Cr6PdGa (Pm-3)

Cr6PdGa was modelled from Nb6PdGa (Pm-3; itself a constructed crystal) by replacing Nb by Cr.

How was it computed?
VASP relaxed the cell in r2SCAN, with PBE PAW potentials (Cr, Ga_d, Pd), a 450 eV cutoff, Gaussian smearing of 0.1 eV. That geometry also served for RPA@r2SCAN (VASP). A copy was also relaxed with PBEsol (VASP).

Computing times, on virtual CPUs of a shared Intel Xeon server
Method | k-points | One run
r2SCAN (VASP) | 8×8×8 | not given
r2SCAN (GPAW) | 8×8×8 | 1.8 min on 8 CPUs
PBEsol (VASP) | 8×8×8 | not given
LAK (VASP) | 8×8×8 | not given
MS-B86bl (VASP) | 8×8×8 | not given
RPA@r2SCAN (VASP) | n/a | not given
One run is the wall time to compute the 8-atom cell from scratch, at fixed geometry with those k-points, plus any analysis of its bands, orbitals and charges, which differs between methods. The RPA's time for a cell covers about twenty starts of its program, on the primitive cell and several k-meshes, which count as one run.

The properties listed below are for a state with no moment on Cr. The RPA's numerical error is about 5 meV per atom in a crystal with a clear gap and 15 in one without, or at times three times that, so it doesn't resolve smaller differences. Its formation energies count from magnetic elements whose own energies can be 0.1 to 0.2 eV per atom off. The density of states is a broadened average over interpolated bands, and can be 20% or more from the value at the Fermi level itself.

Where are the atoms?
The crystal is cubic (Pm-3). Its primitive cell in POSCAR format:
Cr6PdGa
1.0
4.5814 0 0
0 4.5814 0
0 0 4.5814
Ga Cr Pd
1 6 1
Direct
0.5 0.5 0.5
0.2652 0 0.5
0.7348 0 0.5
0.5 0.2652 0
0.5 0.7348 0
0 0.5 0.2652
0 0.5 0.7348
0 0 0

What does the calculation predict?
Property | Method and value
Formation energy (eV/atom) | r2SCAN gives 0.304, PBEsol gives 0.051, RPA@r2SCAN gives 0.019
Volume per atom (Å³) | r2SCAN gives 12.02, PBEsol gives 11.90
Density of states at E_F (states/eV per atom) | r2SCAN gives 0.95, PBEsol gives 0.85

It has no band gap in r2SCAN, and the states at the Fermi level are mainly Cr d. In GPAW, r2SCAN gives a density of states at E_F of 0.86 states/eV per atom.

What is known of its stability?
At 0 K, the machine-learned potential PET-OMat-S finds no imaginary vibration in a supercell of 64 atoms. In r2SCAN it is unstable against its elements.